Relaxed structures from a DFT study of interstitial H near the interface of amorphous HfO2 on amorphous In3GaZn2O8

They can include metastable forms and reference structures, such as a clean host or a free molecule. Learned potentials proposed many of the starting structures, and made any amorphous part.

A periodic cell (Ga10HHf40In30O160Zn20, charge -1), relaxed in HSE06:
261
Lattice="11 0 0 0 11 0 0 0 26.6804" pbc="T T T"
O 5.255 3.365 0.04
O 4.295 5.857 0.342
In 1.716 9.263 0.257
O 5.019 0.015 0.494
Ga 0.823 4.083 0.735
O 3.485 8.332 0.72
In 9.494 1.983 0.918
H 8.481 3.456 0.927
O 10.494 5.402 0.936
Zn 4.966 1.815 1.145
O 0.472 7.749 1.053
O 7.024 5.439 1.432
Zn 6.928 7.468 1.46
O 7.389 9.717 1.456
O 8.897 7.413 1.586
In 9.569 9.467 1.773
O 0.482 2.617 1.87
O 0.644 10.206 1.869
In 1.766 0.978 1.961
O 1.929 5.06 1.97
In 4.812 9.547 1.975
Zn 5.787 4.122 2.066
In 3.631 6.567 2.139
Zn 7.179 0.447 2.337
O 9.194 0.475 2.435
O 3.459 2.14 2.442
In 8.862 5.128 2.362
Ga 0.697 6.445 2.371
O 6.358 2.279 2.543
O 5.355 7.665 2.771
O 3.039 10.426 2.911
O 9.178 3.234 3.224
Zn 3.029 3.847 3.267
O 2.063 7.367 3.271
O 4.628 5.031 3.352
O 10.472 5.968 3.641
O 5.708 10.716 3.56
In 1.469 9.257 3.691
Zn 4.137 0.85 3.844
O 10.219 9.167 3.89
Zn 7.591 2.485 4.029
In 0.007 3.461 4.145
O 0.649 1.332 4.308
O 7.906 5.652 4.293
In 9.888 0.221 4.472
In 5.79 6.535 4.618
In 9.209 7.409 4.615
O 1.89 4.022 4.79
O 7.252 8.117 4.837
O 7.939 0.676 4.956
In 6.596 9.937 5.325
O 3.433 1.328 5.519
O 3.815 6.912 5.653
O 1.81 9.306 5.745
O 7.098 3.119 5.799
O 9.878 3.833 5.828
Ga 8.127 4.685 5.914
In 1.494 1.108 6.258
In 2.614 5.286 6.258
O 4.705 9.721 6.322
O 6.287 5.528 6.363
O 10.597 0.052 6.509
O 9.87 7.888 6.531
Ga 3.325 8.471 6.497
Ga 4.23 0.414 6.912
Zn 5.511 3.613 6.908
Zn 0.248 9.18 6.937
In 7.614 1.407 6.989
O 7.402 10.349 7.221
O 5.544 1.565 7.416
O 3.825 4.249 7.524
O 1.047 5.529 7.542
O 8.707 5.322 7.592
In 10.597 4.004 7.77
O 2.713 0.289 7.919
O 0.837 2.236 7.944
Ga 9.125 7.062 7.952
O 9.061 2.294 8.12
Zn 6.407 6.042 8.183
O 2.836 8.113 8.247
In 10.306 0.582 8.574
O 7.523 7.589 8.768
O 0.46 9.758 8.839
O 6.316 4.068 8.851
Zn 1.484 6.755 9
In 7.011 9.682 9.112
O 10.392 7.025 9.299
Zn 5.4 1.319 9.42
Zn 2.137 1.916 9.358
In 2.61 9.784 9.516
In 4.302 4.471 9.56
O 4.975 10.386 9.603
O 7.264 1.216 9.745
O 9.033 10.039 9.749
In 8.014 3.352 9.756
O 10.044 4.23 9.835
O 5.279 6.417 9.84
O 3.974 2.458 9.903
O 2.667 5.666 10.271
Ga 10.494 8.804 10.253
O 10.425 1.194 10.533
O 2.314 0.435 10.745
O 1.317 8.047 10.695
Ga 9.799 5.911 10.793
In 7.013 7.062 10.983
In 3.8 7.183 11.138
O 1.647 2.959 11.201
O 8.011 5.27 11.174
O 6.622 9.074 11.175
In 8.525 0.574 11.255
O 9.158 7.665 11.341
In 10.609 3.022 11.602
O 3.55 9.135 11.582
Ga 5.14 10.129 11.557
O 8.507 2.7 11.769
Zn 0.759 0.379 11.851
In 3.555 1.92 11.929
O 4.045 4.064 12.119
In 2.034 4.782 12.113
O 10.808 9.684 12.089
O 5.413 0.884 12.238
O 10.879 5.239 12.178
O 5.417 6.746 12.555
In 1.339 8.326 12.773
Zn 8.047 4.214 12.905
O 8.068 10.697 13.033
In 9.136 8.799 13.095
O 10.83 1.512 13.163
O 2.599 6.593 13.175
Ga 4.981 5.094 13.275
O 2.619 1.002 13.564
O 5.213 9.857 13.678
O 6.396 4.091 13.804
O 10.716 7.497 13.861
O 1.238 3.933 13.957
Zn 5.886 8.052 13.981
O 7.744 7.747 14.106
Hf 6.366 0.422 14.211
Zn 3.384 10.368 14.33
O 9.206 4.596 14.412
Hf 10.982 5.587 14.375
O 2.243 8.772 14.649
Zn 9.8 0.731 14.704
Hf 1.201 2.032 14.687
O 4.322 5.302 15.008
O 5.216 1.93 15.101
Hf 3.141 7.001 15.339
O 8.082 0.468 15.387
O 0.503 10.952 15.389
Zn 8.299 6.717 15.576
O 10.456 2.441 15.657
O 4.902 7.979 15.669
Hf 5.824 3.903 15.778
O 1.496 5.918 15.819
O 2.477 2.376 16.227
O 10.018 5.955 16.248
O 5.875 10.771 16.181
O 3.135 10.72 16.284
O 7.489 2.82 16.381
Hf 9.269 3.864 16.43
O 6.949 5.462 16.381
Hf 1.387 9.736 16.669
Hf 4.353 1.212 16.851
O 7.649 7.946 17.057
Hf 5.82 8.94 17.197
Hf 7.793 0.93 17.313
O 4.66 3.402 17.343
O 2.497 7.835 17.252
O 10.809 8.298 17.372
O 0.163 4.125 17.584
Hf 0.666 6.426 17.649
O 9.476 10.695 17.655
Hf 2.044 3.327 17.906
O 9.269 2.099 18.2
O 8.646 4.668 18.2
O 5.956 1.282 18.32
Hf 7.092 6.03 18.345
Hf 9.052 8.817 18.333
O 5.322 7.399 18.428
O 4.508 9.903 18.519
O 7.231 10.032 18.512
O 1.306 10.676 18.46
O 3.38 1.89 18.677
O 2.206 5.195 18.706
O 0.921 2.14 19.1
Hf 10.51 0.577 19.2
O 5.98 4.824 19.315
Hf 10.071 3.69 19.414
Hf 3.637 8.151 19.399
Hf 5.252 3.007 19.454
O 10.705 5.888 19.49
O 8.365 7.198 19.481
O 1.525 7.724 19.733
O 10.029 9.494 19.984
Hf 5.907 10.702 20.025
Hf 2.515 0.688 20.093
O 6.854 2.478 20.488
O 9.847 1.945 20.646
Hf 1.547 5.786 20.638
O 4.538 1.048 20.721
O 8.73 4.511 20.707
O 3.642 6.577 20.674
O 2.732 9.721 20.727
O 5.085 9.035 20.896
O 0.649 0.192 20.981
O 0.498 3.997 21.003
Hf 9.32 6.348 21.129
O 4.304 3.7 21.157
Hf 0.723 9.081 21.18
O 7.342 10.641 21.363
O 2.31 1.931 21.708
O 0.129 6.982 21.862
Hf 7.517 3.502 21.992
Hf 0.306 2.139 22.062
O 8.04 7.599 22.066
Hf 4.398 5.492 22.257
O 6.417 5.203 22.393
O 2.264 5.63 22.538
Hf 3.918 9.129 22.592
Hf 8.249 9.507 22.621
Hf 4.16 2.156 22.66
O 1.987 8.548 22.793
O 10.264 9.395 22.772
O 8.875 5.385 23.042
O 4.163 0.033 23.098
O 6.213 2.32 23.187
O 8.997 2.58 23.168
O 4.846 7.37 23.263
O 0.624 0.696 23.7
O 0.492 3.277 23.746
O 4.086 4.049 23.673
Hf 7.259 6.59 23.789
Hf 1.363 6.877 23.832
O 7.315 8.648 24.228
O 8.648 10.898 24.166
Hf 9.774 4.204 24.477
Hf 7.574 1.65 24.58
O 3.265 1.844 24.581
Hf 10.535 10.277 24.681
O 3.744 9.188 24.821
O 6.119 0.18 24.876
O 10.925 5.942 24.891
O 5.767 5.808 25.033
O 2.835 6.307 25.023
Hf 4.114 0.103 25.247
Hf 1.18 1.935 25.247
O 7.967 3.54 25.21
O 0.611 8.543 25.213
O 8.407 6.255 25.483
Hf 4.511 7.414 25.616
Hf 3.889 4.385 25.652
Hf 7.3 9.912 26.043
O 10.813 0.639 26.149
O 10.656 3.193 26.088
O 9.304 9.172 26.197
O 2.198 3.532 26.286
Zn 6.975 4.782 26.292
Hf 10.022 7.127 26.385
O 2.351 0.305 26.479
O 7.934 0.924 26.494
O 6.071 8.315 26.532

A periodic cell (Ga10HHf40In30O160Zn20, net moment 1 μB), relaxed in HSE06:
261
Lattice="11 0 0 0 11 0 0 0 26.6804" pbc="T T T"
O 5.193 3.341 0.021
O 4.322 5.843 0.313
In 1.674 9.334 0.28
O 4.984 0.026 0.493
In 9.729 1.621 0.663
Ga 0.794 4.048 0.72
O 3.443 8.338 0.679
O 10.447 5.368 0.887
Zn 4.795 1.815 1.14
O 0.4 7.798 1.088
O 7.063 5.362 1.359
Zn 6.891 7.467 1.425
O 7.496 9.737 1.407
O 8.855 7.386 1.562
In 9.573 9.424 1.806
O 0.322 2.675 1.931
Zn 5.717 4.136 1.942
O 1.912 5.047 1.925
O 0.597 10.284 1.889
In 4.726 9.567 1.967
In 3.632 6.575 2.084
Zn 7.149 0.493 2.167
Ga 0.71 6.441 2.337
In 1.591 1.065 2.441
In 8.843 5.324 2.365
O 9.178 0.646 2.46
O 3.381 2.154 2.506
O 6.32 2.298 2.452
O 5.352 7.684 2.718
H 9.178 2.451 2.778
O 2.986 10.424 2.985
O 8.967 3.296 3.21
O 2.068 7.347 3.241
Zn 3.051 3.902 3.311
O 4.645 5.058 3.305
O 5.718 10.737 3.494
O 10.508 5.903 3.632
In 1.44 9.202 3.747
Zn 4.161 0.834 3.873
O 10.171 9.166 3.894
Zn 7.259 2.434 4.098
In 10.989 3.668 4.17
O 0.567 1.452 4.341
O 7.926 5.683 4.295
In 9.832 0.223 4.545
In 5.749 6.571 4.617
In 9.173 7.437 4.694
O 1.907 4.079 4.82
O 7.208 8.137 4.825
O 7.882 0.723 4.985
In 6.571 9.968 5.312
O 3.404 1.351 5.513
O 3.818 6.938 5.654
O 7.043 3.143 5.843
O 9.817 3.851 5.806
O 1.789 9.251 5.782
Ga 8.071 4.711 5.94
In 1.475 1.181 6.294
In 2.613 5.332 6.307
O 4.68 9.755 6.299
O 6.285 5.567 6.359
O 10.612 0.074 6.524
Ga 3.33 8.483 6.531
O 9.849 7.925 6.573
Ga 4.199 0.434 6.92
Zn 5.474 3.626 6.964
Zn 0.255 9.191 6.989
In 7.578 1.415 7.06
O 7.384 10.35 7.219
O 5.506 1.583 7.432
O 1.007 5.57 7.535
O 3.811 4.297 7.574
O 8.709 5.336 7.598
In 10.569 4.035 7.773
O 2.683 0.31 7.921
O 0.824 2.289 7.965
Ga 9.109 7.074 7.988
O 9.062 2.331 8.117
Zn 6.353 6.077 8.189
O 2.85 8.122 8.28
In 10.293 0.602 8.59
O 7.502 7.594 8.781
O 6.304 4.1 8.861
O 0.456 9.782 8.868
Zn 1.469 6.769 9.02
In 6.996 9.682 9.113
O 10.386 7.046 9.318
Zn 5.382 1.321 9.443
Zn 2.115 1.955 9.387
In 2.604 9.808 9.532
In 4.299 4.486 9.618
O 4.955 10.392 9.605
O 7.259 1.241 9.704
O 9.021 10.057 9.748
In 8.008 3.393 9.763
O 10.038 4.258 9.847
O 3.965 2.469 9.913
O 5.262 6.441 9.852
O 2.649 5.685 10.285
Ga 10.485 8.825 10.273
O 10.413 1.213 10.542
O 1.313 8.062 10.713
O 2.304 0.459 10.753
Ga 9.794 5.935 10.813
In 7.001 7.079 10.997
In 3.777 7.215 11.134
In 8.501 0.597 11.241
O 1.639 2.979 11.213
O 8.005 5.291 11.183
O 6.611 9.091 11.174
O 9.15 7.688 11.352
In 10.599 3.041 11.605
O 3.532 9.161 11.607
Ga 5.13 10.141 11.564
O 8.492 2.715 11.765
Zn 0.749 0.397 11.855
In 3.553 1.933 11.938
O 4.046 4.087 12.104
In 2.027 4.802 12.123
O 10.804 9.702 12.101
O 5.418 0.901 12.225
O 10.873 5.257 12.193
O 5.4 6.766 12.553
In 1.334 8.345 12.789
Zn 8.051 4.231 12.907
O 8.057 10.714 13.018
In 9.131 8.822 13.104
O 10.829 1.536 13.163
O 2.591 6.608 13.195
Ga 4.981 5.111 13.268
O 2.621 1.015 13.568
O 5.212 9.873 13.67
O 6.394 4.103 13.791
O 10.711 7.519 13.877
O 1.242 3.953 13.967
Zn 5.885 8.068 13.968
O 7.74 7.757 14.098
Hf 6.376 0.43 14.197
Zn 3.385 10.376 14.321
O 9.204 4.622 14.414
Hf 10.987 5.607 14.382
Zn 9.805 0.749 14.696
Hf 1.203 2.05 14.682
O 2.239 8.781 14.671
O 4.33 5.305 15.006
O 5.225 1.939 15.084
Hf 3.154 7.001 15.337
O 8.094 0.455 15.376
O 0.511 10.97 15.381
Zn 8.307 6.713 15.552
O 10.456 2.452 15.657
O 4.91 7.986 15.657
Hf 5.837 3.902 15.762
O 1.505 5.933 15.827
O 2.49 2.385 16.215
O 5.884 10.772 16.165
O 10.024 5.961 16.259
O 3.142 10.727 16.276
O 7.5 2.813 16.368
Hf 9.269 3.875 16.423
O 6.977 5.449 16.372
Hf 1.393 9.741 16.639
Hf 4.363 1.215 16.827
O 7.663 7.94 17.042
Hf 5.84 8.941 17.176
Hf 7.809 0.925 17.298
O 4.677 3.408 17.333
O 2.539 7.834 17.274
O 10.833 8.3 17.353
O 0.172 4.12 17.58
Hf 0.676 6.428 17.649
O 9.499 10.688 17.634
Hf 2.051 3.322 17.894
O 9.277 2.083 18.209
O 8.655 4.652 18.206
O 5.966 1.277 18.296
Hf 7.105 6.027 18.332
Hf 9.07 8.813 18.304
O 5.339 7.39 18.403
O 1.324 10.668 18.448
O 4.523 9.895 18.502
O 7.252 10.032 18.492
O 3.391 1.888 18.657
O 2.221 5.188 18.697
O 0.93 2.13 19.093
Hf 10.522 0.562 19.188
O 6.005 4.818 19.32
Hf 3.633 8.134 19.328
Hf 5.264 3 19.416
Hf 10.089 3.67 19.4
O 10.715 5.869 19.488
O 8.392 7.189 19.462
O 1.512 7.702 19.7
O 10.045 9.488 19.962
Hf 5.927 10.699 19.999
Hf 2.538 0.661 20.054
O 6.859 2.449 20.468
Hf 1.561 5.768 20.618
O 3.642 6.588 20.648
O 4.555 1.042 20.691
O 9.867 1.927 20.656
O 8.763 4.494 20.708
O 2.757 9.688 20.689
O 5.132 9.036 20.877
O 0.681 0.171 20.959
O 0.527 3.981 20.994
O 4.317 3.687 21.123
Hf 9.34 6.335 21.104
Hf 0.749 9.059 21.132
O 7.366 10.667 21.343
O 2.342 1.912 21.681
Hf 7.52 3.491 21.947
O 0.145 6.957 21.857
Hf 0.357 2.125 22.027
O 8.057 7.593 22.037
Hf 4.414 5.483 22.205
O 6.434 5.19 22.349
O 2.288 5.61 22.515
Hf 3.948 9.105 22.542
Hf 4.19 2.15 22.613
Hf 8.245 9.508 22.584
O 10.263 9.357 22.715
O 1.998 8.536 22.773
O 4.202 0.021 23.055
O 8.876 5.358 23.053
O 6.235 2.34 23.206
O 8.958 2.593 23.19
O 4.885 7.336 23.215
O 0.647 0.657 23.647
O 4.102 4.048 23.636
Hf 7.255 6.593 23.729
O 0.498 3.229 23.75
Hf 1.375 6.853 23.797
O 7.304 8.649 24.184
O 8.685 10.884 24.158
O 3.316 1.854 24.543
Hf 9.793 4.165 24.457
Hf 7.595 1.657 24.561
Hf 10.586 10.184 24.576
O 3.834 9.154 24.741
O 6.183 0.173 24.886
O 10.948 5.886 24.878
O 5.775 5.795 24.988
O 2.852 6.286 25
Hf 4.153 0.07 25.185
Hf 1.285 1.841 25.203
O 0.618 8.461 25.197
O 8.073 3.474 25.388
O 8.399 6.294 25.445
Hf 3.856 4.371 25.604
Hf 4.522 7.402 25.574
Hf 7.349 9.863 25.989
O 10.917 0.486 26.09
O 10.645 3.065 26.105
O 9.335 9.136 26.135
O 2.368 0.197 26.229
Zn 6.974 4.821 26.2
O 2.165 3.506 26.259
Hf 10.037 7.114 26.32
O 7.968 0.931 26.509
O 6.079 8.322 26.508
